Relaxed crystal structures

SrAg2 (Imma), relaxed in PBE:
{"group": "Imma", "cell": {"a": 4.853, "b": 7.772, "c": 8.374}, "sites": [["Sr", "4e", 0, 0.25, 0.0431], ["Ag", "8h", 0, 0.0524, 0.6629]]}

SrAgAs (P63/mmc), relaxed in PBE:
{"group": "P6_3/mmc", "cell": {"a": 4.567, "c": 8.465}, "sites": [["Sr", "2a", 0, 0, 0], ["Ag", "2c", "1/3", "2/3", 0.25], ["As", "2d", "1/3", "2/3", 0.75]]}

CaAgAs (P-62m), relaxed in PBE:
{"group": "P-62m", "cell": {"a": 7.252, "c": 4.303}, "sites": [["Ca", "3g", 0.5876, 0, 0.5], ["Ag", "3f", 0.2509, 0, 0], ["As", "1b", 0, 0, 0.5], ["As", "2c", "1/3", "2/3", 0]]}

MgAgAs (F-43m), relaxed in PBE:
{"group": "F-43m", "cell": {"a": 6.337}, "sites": [["Mg", "4b", 0.5, 0.5, 0.5], ["Ag", "4a", 0, 0, 0], ["As", "4c", 0.25, 0.25, 0.25]]}

SrAgSb (P63/mmc), relaxed in PBE:
{"group": "P6_3/mmc", "cell": {"a": 4.809, "c": 8.707}, "sites": [["Sr", "2a", 0, 0, 0], ["Ag", "2c", "1/3", "2/3", 0.25], ["Sb", "2d", "1/3", "2/3", 0.75]]}

BaAgAs (P63/mmc), relaxed in PBE:
{"group": "P6_3/mmc", "cell": {"a": 4.654, "c": 9.066}, "sites": [["Ba", "2a", 0, 0, 0], ["Ag", "2c", "1/3", "2/3", 0.25], ["As", "2d", "1/3", "2/3", 0.75]]}

Ag2Te (P21/c), relaxed in PBE:
{"group": "P2_1/c", "cell": {"a": 8.378, "b": 4.53, "c": 9.136, "beta": 125.71}, "sites": [["Ag", "4e", 0.0331, 0.122, 0.3749], ["Ag", "4e", 0.3345, 0.8574, 0.9887], ["Te", "4e", 0.2731, 0.1459, 0.2423]]}

BaAgSb (P63/mmc), relaxed in PBE:
{"group": "P6_3/mmc", "cell": {"a": 4.889, "c": 9.345}, "sites": [["Ba", "2a", 0, 0, 0], ["Ag", "2c", "1/3", "2/3", 0.25], ["Sb", "2d", "1/3", "2/3", 0.75]]}

BaAgBi (P63/mmc), relaxed in PBE:
{"group": "P6_3/mmc", "cell": {"a": 5.018, "c": 9.389}, "sites": [["Ba", "2a", 0, 0, 0], ["Ag", "2c", "1/3", "2/3", 0.25], ["Bi", "2d", "1/3", "2/3", 0.75]]}

Ba2Ag2BiSb (P-6m2), relaxed in PBE:
{"group": "P-6m2", "cell": {"a": 4.955, "c": 9.37}, "sites": [["Ba", "2g", 0, 0, 0.2468], ["Ag", "1c", "1/3", "2/3", 0], ["Sb", "1e", "2/3", "1/3", 0], ["Ag", "1f", "2/3", "1/3", 0.5], ["Bi", "1d", "1/3", "2/3", 0.5]]}
